Relaxed crystal structures

ZrBeC (P63/mmc), relaxed in PBE:
{"group": "P6_3/mmc", "cell": {"a": 3.191, "c": 7.065}, "sites": [["Zr", "2a", 0, 0, 0], ["Be", "2c", "1/3", "2/3", 0.25], ["C", "2d", "1/3", "2/3", 0.75]]}

ZrBeSi (P63/mmc), relaxed in PBE:
{"group": "P6_3/mmc", "cell": {"a": 3.737, "c": 7.23}, "sites": [["Zr", "2a", 0, 0, 0], ["Be", "2c", "1/3", "2/3", 0.25], ["Si", "2d", "1/3", "2/3", 0.75]]}

ZrBC (Cmcm), relaxed in r2SCAN:
{"group": "Cmcm", "cell": {"a": 3.336, "b": 11.938, "c": 3.253}, "sites": [["Zr", "4c", 0, 0.1456, 0.25], ["B", "4c", 0, 0.4643, 0.25], ["C", "4c", 0, 0.335, 0.25]]}

ZrAlB (Cmcm), relaxed in r2SCAN:
{"group": "Cmcm", "cell": {"a": 3.481, "b": 15.773, "c": 3.162}, "sites": [["Zr", "4c", 0, 0.4126, 0.25], ["Al", "4c", 0, 0.2036, 0.25], ["B", "4c", 0, 0.0236, 0.25]]}
